Relaxed point defects in BaSnTeO6 (P312)

Each is one defect in a periodic cell, named by the atoms that it adds and removes. Nearby atoms may have rearranged, and its site needn't be the most stable one. Unless it was free, the lattice is the bulk crystal's, which may come from another functional.

One Te vacancy (Ba8O48Sn8Te7, charge -6), loosely relaxed in r2SCAN:
71
Lattice="-5.3519 -9.2697 0 -10.7037 0 0 0 0 -11.5556" pbc="T T T"
Ba -8.027 -4.632 -11.396
Ba -15.727 -9.052 -11.309
Ba -11.052 -9.105 -11.312
Ba -13.352 -5.024 -11.313
O -11.673 -7.008 -10.276
O -8.254 -0.278 -10.253
O -4.134 -6.617 -10.248
O -8.725 -9.193 -9.757
O -6.5 -7.619 -9.751
O -11.379 -4.462 -9.756
O -3.729 -2.955 -9.76
O -6.211 -1.825 -9.755
O -11.626 -1.745 -9.754
O -8.943 -6.415 -9.737
O -6.017 -4.543 -9.739
O -9.115 -2.944 -9.737
Te -8.029 -7.72 -8.666
Sn -10.844 -6.259 -8.678
Sn -5.212 -6.263 -8.662
Te -10.703 -3.091 -8.667
Te -5.352 -3.093 -8.668
Sn -2.676 -1.543 -8.665
Sn -8.027 -1.387 -8.664
O -7.333 -9.192 -7.573
O -9.56 -7.616 -7.584
O -7.111 -6.417 -7.598
O -10.03 -4.541 -7.604
O -4.679 -4.468 -7.581
O -12.325 -2.957 -7.575
O -6.943 -2.952 -7.6
O -9.847 -1.824 -7.578
O -4.428 -1.753 -7.575
O -4.377 -7.013 -7.068
O -11.921 -6.609 -7.091
O -7.794 -0.286 -7.072
Ba -15.707 -9.102 -6.019
Ba -11.024 -9.047 -6.022
Ba -13.407 -5.025 -6.023
Ba -8.032 -4.634 -5.938
O -13.995 -9.183 -3.98
O -8.701 -9.181 -3.983
O -11.81 -7.528 -3.982
O -6.45 -7.545 -3.993
O -14.338 -6.465 -3.982
O -8.957 -6.439 -3.996
O -11.335 -4.549 -3.995
O -6.004 -4.536 -3.995
O -9.125 -2.93 -3.994
O -3.756 -2.948 -3.983
O -11.627 -1.781 -3.983
O -6.299 -1.812 -3.994
Te -13.38 -7.724 -2.889
Te -8.03 -7.748 -2.889
Sn -10.686 -6.169 -2.889
Sn -5.373 -6.17 -2.89
Te -10.722 -3.08 -2.889
Te -5.333 -3.079 -2.889
Sn -8.027 -1.566 -2.889
Sn -2.677 -1.546 -2.888
O -12.766 -9.182 -1.796
O -7.357 -9.179 -1.795
O -14.95 -7.527 -1.796
O -9.61 -7.544 -1.785
O -12.427 -6.46 -1.801
O -7.103 -6.437 -1.785
O -4.722 -4.55 -1.783
O -10.051 -4.537 -1.784
O -12.299 -2.945 -1.795
O -6.93 -2.929 -1.782
O -9.756 -1.813 -1.784
O -4.43 -1.781 -1.794

One Te vacancy (Ba8O48Sn8Te7, charge -5, atomic moments summing to 0.8 μB), loosely relaxed in r2SCAN:
71
Lattice="-5.3519 -9.2697 0 -10.7037 0 0 0 0 -11.5556" pbc="T T T"
Ba -8.031 -4.635 -11.419
Ba -15.78 -9.076 -11.345
Ba -11.002 -9.128 -11.344
Ba -13.355 -4.982 -11.34
O -11.699 -7.047 -10.238
O -4.091 -6.642 -10.225
O -8.27 -0.227 -10.218
O -8.725 -9.189 -9.75
O -6.502 -7.604 -9.761
O -11.36 -4.472 -9.77
O -3.737 -2.954 -9.76
O -11.629 -1.752 -9.756
O -6.23 -1.831 -9.763
O -8.952 -6.418 -9.735
O -6.006 -4.551 -9.749
O -9.113 -2.921 -9.748
Te -8.027 -7.72 -8.662
Sn -10.829 -6.251 -8.671
Sn -5.226 -6.254 -8.674
Te -10.702 -3.091 -8.671
Te -5.356 -3.095 -8.669
Sn -2.678 -1.544 -8.666
Sn -8.028 -1.402 -8.657
O -7.334 -9.192 -7.575
O -9.554 -7.594 -7.565
O -7.084 -6.429 -7.587
O -10.037 -4.546 -7.603
O -4.692 -4.481 -7.577
O -12.322 -2.96 -7.582
O -6.944 -2.94 -7.594
O -9.837 -1.833 -7.57
O -4.431 -1.76 -7.578
O -4.332 -7.05 -7.113
O -11.96 -6.609 -7.112
O -7.794 -0.239 -7.1
Ba -15.747 -9.134 -5.988
Ba -10.993 -9.071 -5.998
Ba -13.402 -4.968 -5.991
Ba -8.035 -4.635 -5.915
O -13.993 -9.183 -3.983
O -8.7 -9.18 -3.985
O -11.81 -7.526 -3.984
O -6.45 -7.544 -3.998
O -14.339 -6.466 -3.987
O -8.958 -6.441 -3.998
O -11.334 -4.548 -3.998
O -6.002 -4.536 -3.997
O -9.127 -2.926 -3.995
O -3.757 -2.947 -3.983
O -11.628 -1.781 -3.984
O -6.3 -1.812 -3.996
Te -13.38 -7.723 -2.889
Te -8.029 -7.747 -2.891
Sn -10.685 -6.169 -2.889
Sn -5.373 -6.169 -2.89
Te -10.722 -3.079 -2.888
Te -5.335 -3.079 -2.889
Sn -8.028 -1.565 -2.888
Sn -2.677 -1.546 -2.889
O -12.769 -9.182 -1.791
O -7.358 -9.179 -1.793
O -14.95 -7.523 -1.793
O -9.608 -7.542 -1.781
O -12.425 -6.461 -1.796
O -7.1 -6.44 -1.783
O -10.055 -4.537 -1.781
O -4.723 -4.549 -1.78
O -12.299 -2.944 -1.792
O -6.929 -2.925 -1.779
O -9.757 -1.813 -1.779
O -4.429 -1.781 -1.793

One interstitial O atom (Ba8O49Sn8Te8, charge -2), loosely relaxed in r2SCAN:
73
Lattice="-5.3519 -9.2697 0 -10.7037 0 0 0 0 -11.5556" pbc="T T T"
Ba -8.149 -4.581 -11.487
Ba -13.241 -4.523 -11.463
Ba -5.302 -0.012 -11.505
Ba -10.79 -0.214 -11.304
O -12.037 -2.41 -10.269
O -11.011 -4.59 -9.958
O -3.882 -2.819 -9.894
O -8.55 -9.15 -9.788
O -11.799 -7.518 -9.786
O -8.915 -6.489 -9.777
O -14.334 -6.405 -9.778
O -9.143 -2.662 -9.84
O -13.964 -9.137 -9.729
O -6.423 -7.549 -9.673
O -6.068 -4.497 -9.723
O -6.337 -1.747 -9.728
Sn -2.528 -1.534 -8.763
Te -13.375 -7.663 -8.663
Sn -10.686 -6.127 -8.716
Sn -5.362 -6.128 -8.651
Te -10.719 -2.969 -8.746
Te -5.312 -3.026 -8.681
Te -8.032 -7.707 -8.583
O -11.1 -1.019 -8.589
Sn -8.009 -1.496 -8.546
O -12.35 -3.076 -7.683
O -9.663 -7.458 -7.554
O -12.441 -6.362 -7.607
O -10.132 -4.522 -7.618
O -4.653 -4.508 -7.602
O -4.281 -1.799 -7.614
O -12.743 -9.084 -7.492
O -14.935 -7.46 -7.526
O -7.091 -6.393 -7.509
O -6.773 -2.812 -7.467
O -7.68 -9.117 -7.355
O -9.399 -2.201 -7.261
Ba -10.681 -0.137 -5.995
Ba -8.144 -4.472 -5.874
Ba -2.679 -4.628 -5.804
Ba -5.237 -0.043 -5.839
O -14.02 -9.174 -3.981
O -8.662 -9.15 -3.981
O -6.426 -7.56 -3.971
O -11.803 -7.55 -4.007
O -14.31 -6.43 -3.976
O -8.955 -6.43 -4.001
O -11.3 -4.532 -4.041
O -5.984 -4.545 -3.994
O -9.126 -2.874 -3.985
O -3.792 -2.863 -4.025
O -11.655 -1.805 -4.03
O -6.311 -1.813 -3.994
Te -13.381 -7.72 -2.874
Te -8.005 -7.697 -2.878
Sn -10.701 -6.179 -2.914
Sn -5.339 -6.182 -2.863
Te -10.708 -3.072 -2.908
Te -5.356 -3.088 -2.891
Sn -8.028 -1.522 -2.865
Sn -2.679 -1.515 -2.9
O -12.712 -9.172 -1.77
O -7.408 -9.168 -1.755
O -14.951 -7.559 -1.761
O -9.594 -7.516 -1.775
O -12.418 -6.438 -1.787
O -7.089 -6.406 -1.766
O -10.101 -4.534 -1.797
O -4.689 -4.525 -1.786
O -12.296 -2.905 -1.834
O -6.928 -2.902 -1.765
O -9.769 -1.821 -1.764
O -4.41 -1.801 -1.792

One interstitial O atom (Ba8O49Sn8Te8, charge -1, atomic moments summing to 0.9 μB), loosely relaxed in r2SCAN:
73
Lattice="-5.3519 -9.2697 0 -10.7037 0 0 0 0 -11.5556" pbc="T T T"
Ba -10.689 -9.263 -11.517
Ba -13.298 -4.568 -11.501
Ba -8.089 -4.608 -11.514
Ba -10.716 -0.07 -11.442
O -12 -2.284 -10.239
O -11.142 -4.55 -9.87
O -8.602 -9.155 -9.78
O -13.933 -9.145 -9.756
O -11.79 -7.496 -9.782
O -8.938 -6.466 -9.765
O -14.334 -6.425 -9.775
O -3.838 -2.876 -9.823
O -9.118 -2.744 -9.818
O -6.45 -7.538 -9.708
O -6.034 -4.524 -9.733
O -6.306 -1.777 -9.737
O -11.072 -1.018 -8.88
Te -13.358 -7.676 -8.663
Sn -10.687 -6.127 -8.683
Te -5.331 -3.062 -8.66
Te -10.678 -2.991 -8.714
Sn -2.613 -1.528 -8.731
Te -8.04 -7.712 -8.602
Sn -5.358 -6.159 -8.647
Sn -7.998 -1.498 -8.582
O -12.44 -6.375 -7.582
O -10.089 -4.512 -7.597
O -4.691 -4.535 -7.566
O -12.287 -2.95 -7.644
O -4.331 -1.825 -7.57
O -12.723 -9.106 -7.511
O -14.933 -7.506 -7.541
O -9.642 -7.473 -7.538
O -7.077 -6.439 -7.502
O -6.844 -2.855 -7.497
O -7.614 -9.155 -7.407
O -9.513 -2.063 -7.327
Ba -10.7 -0.052 -5.874
Ba -2.672 -4.602 -5.796
Ba -8.103 -4.532 -5.827
Ba -5.265 -0.024 -5.81
O -14.024 -9.17 -3.985
O -8.648 -9.161 -3.984
O -6.428 -7.555 -3.978
O -11.801 -7.547 -4.003
O -14.315 -6.433 -3.991
O -8.955 -6.441 -4.001
O -11.302 -4.537 -4.03
O -5.982 -4.537 -3.995
O -9.125 -2.881 -3.988
O -3.788 -2.869 -4.011
O -11.652 -1.808 -4.013
O -6.307 -1.807 -3.992
Te -13.379 -7.715 -2.882
Te -8.01 -7.707 -2.877
Sn -10.697 -6.179 -2.905
Sn -5.341 -6.171 -2.877
Te -10.703 -3.08 -2.899
Te -5.354 -3.081 -2.885
Sn -8.029 -1.527 -2.872
Sn -2.676 -1.525 -2.885
O -12.736 -9.168 -1.77
O -7.4 -9.169 -1.757
O -14.949 -7.539 -1.767
O -9.593 -7.522 -1.773
O -12.423 -6.437 -1.785
O -7.078 -6.423 -1.77
O -10.089 -4.54 -1.787
O -4.699 -4.528 -1.78
O -12.289 -2.913 -1.815
O -6.927 -2.898 -1.765
O -9.764 -1.82 -1.766
O -4.407 -1.804 -1.777

One interstitial Te atom (Ba8O48Sn8Te9, charge +6), loosely relaxed in r2SCAN:
73
Lattice="-5.3519 -9.2697 0 -10.7037 0 0 0 0 -11.5556" pbc="T T T"
Ba -10.681 -0.003 -11.554
Ba -3.104 -4.482 -11.546
Ba -7.663 -4.324 -11.544
O -11.52 -7.405 -10.457
O -11.326 -4.847 -10.461
O -9.202 -6.296 -10.425
O -13.941 -9.215 -9.792
O -8.594 -9.205 -9.822
O -6.464 -7.491 -9.827
O -14.396 -6.535 -9.795
O -9.15 -2.821 -9.771
O -11.693 -1.849 -9.801
O -5.864 -4.527 -9.725
O -3.837 -2.836 -9.71
O -6.332 -1.925 -9.703
Sn -10.72 -6.172 -8.886
Te -7.939 -7.829 -8.701
Te -13.56 -7.775 -8.635
Sn -5.395 -6.146 -8.623
Te -10.659 -2.911 -8.634
Sn -2.705 -1.575 -8.62
Sn -7.967 -1.55 -8.587
Te -5.344 -3.099 -8.519
O -9.616 -7.5 -7.874
O -12.417 -6.478 -7.865
O -10.144 -4.557 -7.849
O -12.714 -9.113 -7.572
O -7.196 -6.426 -7.64
O -12.243 -2.939 -7.573
O -7.401 -9.204 -7.532
O -15.034 -7.541 -7.498
O -9.714 -1.772 -7.479
O -4.751 -4.581 -7.448
O -6.922 -2.891 -7.436
O -4.375 -1.836 -7.443
Ba -8.032 -4.612 -5.741
Ba -2.708 -4.644 -5.741
Ba -5.292 -0.009 -5.743
Ba -0.042 0.001 -5.681
O -5.965 -4.555 -4.06
O -3.75 -2.872 -4.057
O -6.32 -1.8 -4.061
O -14.112 -9.18 -3.879
O -6.42 -7.601 -3.866
O -11.887 -7.541 -3.859
O -8.948 -6.526 -3.856
O -11.595 -1.756 -3.861
O -8.713 -9.153 -3.83
O -14.276 -6.403 -3.849
O -11.295 -4.491 -3.849
O -9.115 -2.995 -3.837
Sn -10.708 -6.189 -3.002
Te -5.342 -3.075 -2.993
Sn -5.385 -6.146 -2.853
Sn -8.001 -1.534 -2.866
Te -13.47 -7.77 -2.787
Te -7.954 -7.763 -2.759
Te -10.697 -3.017 -2.764
Sn -2.665 -1.575 -2.839
O -4.906 -4.52 -1.774
O -6.813 -2.735 -1.773
O -4.315 -1.975 -1.769
O -12.768 -9.142 -1.691
O -7.119 -6.454 -1.679
O -12.239 -2.935 -1.671
O -7.496 -9.205 -1.611
O -14.92 -7.407 -1.617
O -9.662 -1.92 -1.611
O -9.836 -7.429 -1.44
O -12.173 -6.302 -1.431
O -10.033 -4.84 -1.441
Te -10.681 -6.187 -0.133
Ba -5.322 -0.473 -0.001

One interstitial Te atom (Ba8O48Sn8Te9, charge +4), relaxed in r2SCAN:
73
Lattice="-5.3519 -9.2697 0 -10.7037 0 0 0 0 -11.5556" pbc="T T T"
Te -13.379 -7.733 -11.549
O -14.202 -6.487 -9.952
O -14.051 -9.072 -9.917
O -11.869 -7.643 -9.89
O -8.918 -6.537 -9.852
O -5.946 -4.459 -9.864
O -9.227 -2.92 -9.855
O -8.409 -9.223 -9.816
O -6.344 -7.528 -9.788
O -11.367 -4.658 -9.781
O -3.87 -2.68 -9.821
O -11.807 -2.023 -9.818
O -6.371 -1.732 -9.784
Te -7.943 -7.745 -8.684
Sn -10.59 -6.213 -8.724
Sn -5.391 -6.072 -8.744
Te -10.759 -3.163 -8.683
Te -5.383 -3.013 -8.691
Sn -8.108 -1.636 -8.731
Te -13.37 -7.731 -8.552
Sn -2.676 -1.553 -8.541
O -9.584 -7.633 -7.654
O -4.653 -4.497 -7.673
O -9.842 -1.792 -7.661
O -12.901 -9.258 -7.579
O -14.944 -7.38 -7.603
O -12.306 -6.54 -7.577
O -7.071 -6.419 -7.599
O -10.041 -4.576 -7.594
O -6.965 -2.927 -7.6
O -7.35 -9.17 -7.516
O -12.289 -2.965 -7.514
O -4.445 -1.793 -7.517
Ba -16.033 -9.255 -5.779
Ba -10.727 -9.265 -5.779
Ba -13.387 -4.667 -5.775
Ba -8.023 -4.636 -5.777
O -13.872 -9.249 -3.98
O -8.709 -9.157 -4.042
O -11.812 -7.381 -3.978
O -14.459 -6.547 -3.952
O -8.977 -6.406 -3.954
O -6.006 -4.586 -3.961
O -3.772 -2.958 -4.045
O -9.097 -2.919 -3.966
O -11.618 -1.782 -4.046
O -6.465 -7.634 -3.882
O -11.406 -4.487 -3.898
O -6.224 -1.804 -3.912
Te -13.369 -7.734 -3
Sn -2.683 -1.543 -3.021
Te -8.116 -7.737 -2.866
Te -5.302 -3.163 -2.876
Te -10.678 -3.005 -2.876
Sn -5.463 -6.21 -2.811
Sn -10.673 -6.067 -2.827
Sn -7.951 -1.629 -2.832
O -9.714 -7.514 -1.769
O -4.684 -4.649 -1.768
O -9.688 -1.731 -1.779
O -7.66 -9.219 -1.735
O -12.696 -9.087 -1.669
O -7.136 -6.538 -1.69
O -10.125 -4.452 -1.702
O -6.838 -2.926 -1.711
O -12.19 -2.666 -1.742
O -4.263 -2.01 -1.749
O -14.867 -7.639 -1.608
O -12.548 -6.475 -1.644
Ba -8.038 -4.637 -0.004
Ba -2.667 -4.116 -0.006
Ba -4.904 -0.256 -0.003
Ba -0.457 -0.269 -0.004

One interstitial Te atom (Ba8O48Sn8Te9, charge +5, atomic moments summing to 0.9 μB), loosely relaxed in r2SCAN:
73
Lattice="-5.3519 -9.2697 0 -10.7037 0 0 0 0 -11.5556" pbc="T T T"
Ba -3.084 -4.461 -11.547
Ba -7.687 -4.372 -11.542
O -11.424 -7.417 -10.284
O -11.242 -4.849 -10.317
O -8.957 -6.319 -9.867
O -13.911 -9.198 -9.778
O -8.689 -9.144 -9.834
O -6.443 -7.509 -9.812
O -14.361 -6.514 -9.761
O -11.697 -1.854 -9.801
O -5.86 -4.518 -9.736
O -9.152 -2.833 -9.706
O -3.802 -2.84 -9.691
O -6.302 -1.898 -9.691
Te -8.022 -7.71 -8.749
Sn -10.693 -6.172 -8.667
Te -13.563 -7.768 -8.587
Sn -5.409 -6.161 -8.629
Te -10.675 -2.849 -8.564
Sn -7.943 -1.539 -8.575
Sn -2.73 -1.479 -8.644
Te -5.326 -3.103 -8.527
O -12.455 -6.454 -7.773
O -9.622 -7.516 -7.654
O -10.225 -4.48 -7.699
O -7.423 -9.126 -7.598
O -7.177 -6.4 -7.623
O -12.698 -9.107 -7.545
O -15.046 -7.548 -7.474
O -4.73 -4.587 -7.468
O -12.255 -2.786 -7.504
O -9.693 -1.698 -7.458
O -6.913 -2.906 -7.448
O -4.384 -1.822 -7.449
Ba -8.04 -4.66 -5.756
Ba -2.681 -4.603 -5.754
Ba -10.616 -9.258 -5.732
Ba -0.201 -0.012 -5.709
O -14.124 -9.241 -4.019
O -8.971 -6.587 -3.99
O -14.369 -6.441 -3.959
O -6.008 -4.541 -4.04
O -3.756 -2.913 -4.037
O -6.302 -1.793 -4.041
O -8.647 -9.229 -3.909
O -6.445 -7.593 -3.893
O -11.932 -7.498 -3.887
O -11.327 -4.54 -3.936
O -9.111 -3.017 -3.907
O -11.601 -1.849 -3.912
Sn -10.681 -6.191 -3.029
Te -5.344 -3.08 -2.973
Te -13.551 -7.822 -2.936
Sn -5.437 -6.15 -2.87
Sn -8.028 -1.579 -2.916
Te -8.008 -7.797 -2.799
Te -10.677 -3.1 -2.793
Sn -2.628 -1.613 -2.848
O -12.81 -9.146 -1.798
O -4.892 -4.543 -1.778
O -6.832 -2.753 -1.767
O -4.306 -1.975 -1.77
O -7.448 -9.234 -1.67
O -9.722 -7.569 -1.711
O -14.919 -7.418 -1.684
O -7.159 -6.465 -1.714
O -9.962 -4.678 -1.713
O -12.236 -2.987 -1.696
O -9.69 -1.879 -1.697
O -12.082 -6.301 -1.342
Te -10.687 -6.194 -0.032
Ba -5.395 -0.472 -0.048
Ba -10.687 0.001 -0.006

One interstitial Te atom (Ba8O48Sn8Te9, charge +3, atomic moments summing to 0.7 μB), loosely relaxed in r2SCAN:
73
Lattice="-5.3519 -9.2697 0 -10.7037 0 0 0 0 -11.5556" pbc="T T T"
Ba -8.03 -4.633 -11.553
Ba -2.701 -4.124 -11.516
Ba -0.37 -0.241 -11.546
O -11.928 -7.523 -9.857
O -9.245 -2.833 -9.882
O -8.463 -9.204 -9.834
O -14.144 -8.941 -9.798
O -8.932 -6.505 -9.833
O -11.347 -4.629 -9.8
O -6.03 -4.455 -9.765
O -3.934 -2.711 -9.796
O -11.843 -2.004 -9.847
O -6.416 -1.707 -9.791
O -6.351 -7.505 -9.736
O -14.257 -6.279 -9.617
Te -7.969 -7.741 -8.686
Sn -10.616 -6.189 -8.705
Te -10.769 -3.13 -8.706
Te -5.461 -2.979 -8.651
Sn -8.157 -1.509 -8.745
Sn -5.407 -6.053 -8.622
Sn -2.719 -1.549 -8.574
Te -13.439 -7.632 -8.469
O -9.609 -7.63 -7.658
O -9.893 -1.746 -7.678
O -12.9 -9.189 -7.553
O -10.031 -4.532 -7.611
O -12.323 -2.968 -7.554
O -7.044 -2.807 -7.579
O -7.384 -9.184 -7.536
O -12.277 -6.516 -7.493
O -7.12 -6.441 -7.545
O -4.805 -4.42 -7.531
O -4.483 -1.74 -7.535
O -4.26 -7.335 -7.397
Ba -10.732 -9.267 -5.784
Ba -13.399 -4.681 -5.778
Ba -7.966 -4.606 -5.783
Ba -0.024 -0.011 -5.785
O -8.486 -0.028 -4.166
O -11.762 -7.367 -4.076
O -8.705 -9.179 -4.002
O -14.389 -6.593 -3.981
O -5.923 -4.693 -3.982
O -3.722 -3.007 -4.016
O -9.12 -2.949 -4.018
O -6.211 -1.957 -4.035
O -11.63 -1.798 -4.025
O -6.427 -7.698 -3.862
O -8.907 -6.419 -3.949
O -11.4 -4.506 -3.906
Te -13.295 -7.846 -3.098
Sn -2.682 -1.568 -2.978
Sn -10.637 -6.094 -2.869
Te -5.287 -3.233 -2.906
Te -10.672 -3.027 -2.881
Sn -7.925 -1.662 -2.941
Te -8.07 -7.759 -2.843
Sn -5.369 -6.297 -2.806
O -12.524 -9.218 -1.968
O -9.666 -7.505 -1.761
O -4.656 -4.695 -1.765
O -6.853 -2.998 -1.794
O -4.301 -2.034 -1.758
O -9.654 -1.749 -1.829
O -7.629 -9.246 -1.703
O -14.781 -7.76 -1.713
O -12.461 -6.578 -1.707
O -7.059 -6.575 -1.672
O -10.089 -4.48 -1.732
O -12.178 -2.713 -1.725
Te -13.321 -7.6 -0.02
Ba -4.989 -0.252 -0.034

One interstitial Sn atom (Ba8O48Sn9Te8, charge +4), loosely relaxed in r2SCAN:
73
Lattice="-5.3519 -9.2697 0 -10.7037 0 0 0 0 -11.5556" pbc="T T T"
O -14.029 -9.075 -10.041
O -11.894 -7.616 -10.043
O -14.225 -6.496 -10.042
O -8.918 -6.546 -9.874
O -5.941 -4.46 -9.868
O -9.227 -2.916 -9.873
O -8.42 -9.233 -9.799
O -6.362 -7.536 -9.798
O -11.362 -4.634 -9.801
O -3.853 -2.697 -9.794
O -11.803 -2.004 -9.797
O -6.35 -1.75 -9.8
Sn -10.592 -6.202 -8.772
Sn -5.396 -6.082 -8.77
Sn -8.095 -1.635 -8.773
Te -13.38 -7.728 -8.666
Te -7.952 -7.747 -8.685
Te -10.75 -3.155 -8.685
Te -5.378 -3.022 -8.683
Sn -2.675 -1.554 -8.52
O -12.881 -9.239 -7.676
O -9.61 -7.628 -7.678
O -14.937 -7.404 -7.673
O -12.32 -6.54 -7.677
O -4.66 -4.518 -7.671
O -9.819 -1.78 -7.676
O -7.077 -6.416 -7.61
O -10.034 -4.581 -7.613
O -6.969 -2.922 -7.609
O -7.359 -9.162 -7.5
O -12.272 -2.963 -7.5
O -4.448 -1.803 -7.499
Ba -10.748 -9.253 -5.78
Ba -16.015 -9.249 -5.779
Ba -13.383 -4.686 -5.78
Ba -8.024 -4.636 -5.779
O -8.7 -9.151 -4.058
O -3.782 -2.955 -4.06
O -11.61 -1.797 -4.058
O -13.876 -9.239 -3.886
O -6.449 -7.619 -3.884
O -11.821 -7.403 -3.883
O -14.44 -6.541 -3.885
O -8.983 -6.404 -3.944
O -6.012 -4.579 -3.948
O -11.41 -4.513 -3.878
O -9.092 -2.927 -3.945
O -6.24 -1.782 -3.889
Sn -2.68 -1.543 -3.038
Te -13.38 -7.729 -2.894
Te -8.104 -7.737 -2.873
Te -5.303 -3.15 -2.875
Te -10.683 -3.018 -2.871
Sn -5.462 -6.199 -2.786
Sn -10.665 -6.076 -2.785
Sn -7.96 -1.637 -2.788
O -7.635 -9.223 -1.761
O -9.692 -7.527 -1.756
O -4.687 -4.63 -1.76
O -12.204 -2.679 -1.758
O -4.259 -1.993 -1.764
O -9.704 -1.747 -1.76
O -7.138 -6.537 -1.685
O -10.126 -4.455 -1.681
O -6.829 -2.921 -1.689
O -12.733 -9.076 -1.518
O -14.871 -7.616 -1.52
O -12.54 -6.495 -1.518
Sn -13.383 -7.73 -0.003
Ba -8.03 -4.639 0
Ba -2.671 -4.113 -0.002
Ba -4.895 -0.262 0
Ba -0.46 -0.267 -0.002

One interstitial Sn atom (Ba8O48Sn9Te8, charge +2), loosely relaxed in r2SCAN:
73
Lattice="-5.3519 -9.2697 0 -10.7037 0 0 0 0 -11.5556" pbc="T T T"
Sn -13.382 -7.732 -11.547
O -8.424 -9.198 -9.833
O -6.331 -7.499 -9.772
O -8.927 -6.518 -9.812
O -11.35 -4.681 -9.775
O -5.958 -4.478 -9.811
O -9.204 -2.921 -9.812
O -3.883 -2.708 -9.831
O -11.778 -2.021 -9.834
O -6.398 -1.737 -9.773
O -14.124 -9.092 -9.685
O -11.83 -7.69 -9.687
O -14.191 -6.404 -9.688
Te -7.923 -7.729 -8.678
Sn -10.631 -6.264 -8.671
Sn -5.321 -6.082 -8.673
Te -10.754 -3.189 -8.679
Te -5.408 -3.003 -8.678
Sn -8.132 -1.572 -8.672
Sn -2.676 -1.551 -8.59
Te -13.38 -7.728 -8.449
O -7.309 -9.188 -7.559
O -9.523 -7.625 -7.597
O -7.043 -6.423 -7.572
O -10.061 -4.602 -7.572
O -4.699 -4.442 -7.598
O -12.324 -2.988 -7.56
O -6.978 -2.893 -7.571
O -9.865 -1.853 -7.599
O -4.448 -1.746 -7.558
O -12.911 -9.259 -7.432
O -14.941 -7.368 -7.432
O -12.288 -6.557 -7.433
Ba -16.018 -9.253 -5.778
Ba -10.741 -9.254 -5.779
Ba -13.384 -4.68 -5.78
Ba -8.026 -4.637 -5.779
O -13.853 -9.257 -4.12
O -11.818 -7.373 -4.118
O -14.466 -6.555 -4.12
O -8.746 -9.18 -4.001
O -6.533 -7.621 -3.961
O -9.015 -6.416 -3.986
O -5.987 -4.603 -3.99
O -11.366 -4.44 -3.959
O -3.733 -2.981 -4.005
O -9.083 -2.892 -3.987
O -6.197 -1.855 -3.967
O -11.61 -1.742 -4
Te -13.378 -7.729 -3.099
Sn -2.68 -1.545 -2.97
Te -8.134 -7.722 -2.881
Sn -5.422 -6.263 -2.886
Sn -10.738 -6.08 -2.886
Te -5.301 -3.184 -2.884
Te -10.653 -3.002 -2.88
Sn -7.925 -1.571 -2.886
O -12.635 -9.097 -1.867
O -14.934 -7.69 -1.868
O -12.569 -6.405 -1.865
O -9.722 -7.492 -1.783
O -4.7 -4.675 -1.789
O -6.855 -2.927 -1.752
O -9.657 -1.739 -1.786
O -7.635 -9.193 -1.726
O -7.128 -6.513 -1.747
O -10.108 -4.477 -1.745
O -12.176 -2.697 -1.726
O -4.286 -2.011 -1.731
Ba -8.031 -4.639 -0.002
Ba -2.672 -4.207 -0.005
Ba -4.975 -0.216 -0.003
Ba -0.379 -0.222 -0.004

O in place of one Ba atom (Ba7O49Sn8Te8, charge +2, atomic moments summing to 1.7 μB), loosely relaxed in r2SCAN:
72
Lattice="-5.3519 -9.2697 0 -10.7037 0 0 0 0 -11.5556" pbc="T T T"
Ba -10.59 -9.264 -11.465
Ba -8.037 -4.702 -11.479
Ba -2.644 -4.562 -11.479
O -6.482 -7.518 -9.785
O -14.282 -6.407 -9.768
O -5.971 -4.528 -9.81
O -3.805 -2.857 -9.802
O -11.682 -1.918 -9.778
O -6.333 -1.814 -9.785
O -14.027 -9.161 -9.738
O -8.708 -9.172 -9.681
O -11.793 -7.55 -9.736
O -8.982 -6.465 -9.725
O -11.329 -4.6 -9.721
O -9.139 -2.983 -9.739
Te -13.384 -7.696 -8.662
Sn -5.362 -6.188 -8.72
Te -5.367 -3.08 -8.685
Sn -8.077 -1.57 -8.698
Sn -2.668 -1.537 -8.661
Te -7.992 -7.728 -8.633
Sn -10.684 -6.213 -8.602
Te -10.714 -3.126 -8.634
O -12.808 -9.2 -7.574
O -4.764 -4.546 -7.585
O -6.933 -2.877 -7.56
O -7.378 -9.198 -7.522
O -14.932 -7.469 -7.536
O -9.545 -7.517 -7.477
O -12.405 -6.506 -7.491
O -7.036 -6.467 -7.508
O -10.102 -4.555 -7.488
O -12.305 -2.934 -7.538
O -4.392 -1.855 -7.547
O -9.776 -1.842 -7.539
Ba -5.339 -0.036 -5.872
Ba -5.333 -9.223 -5.849
Ba -2.802 -4.686 -5.85
Ba -8.005 -4.646 -5.838
O -13.779 -9.233 -4.132
O -11.73 -7.392 -4.144
O -5.903 -4.615 -4.056
O -11.394 -4.529 -4.056
O -6.203 -1.931 -4.06
O -1.019 -1.725 -3.978
O -8.801 -9.146 -3.941
O -6.497 -7.639 -3.92
O -8.947 -6.381 -3.946
O -3.695 -2.983 -3.913
O -14.439 -6.644 -3.79
O -9.227 -2.75 -3.78
Te -13.168 -7.806 -3.023
Te -10.899 -3.091 -2.97
Sn -5.492 -6.219 -2.874
Sn -10.674 -6.101 -2.885
Te -5.305 -3.191 -2.885
Sn -7.841 -1.544 -2.938
Te -8.107 -7.726 -2.824
Sn -2.778 -1.476 -2.822
O -12.497 -9.184 -1.903
O -12.488 -6.478 -1.84
O -4.747 -4.677 -1.755
O -10.161 -4.392 -1.777
O -6.955 -3.007 -1.844
O -7.567 -9.157 -1.689
O -15.04 -8.133 -1.721
O -9.68 -7.431 -1.723
O -7.141 -6.442 -1.747
O -12.297 -2.816 -1.744
O -4.463 -1.923 -1.717
O -9.676 -1.17 -1.668
O -10.159 -0.007 -1.15
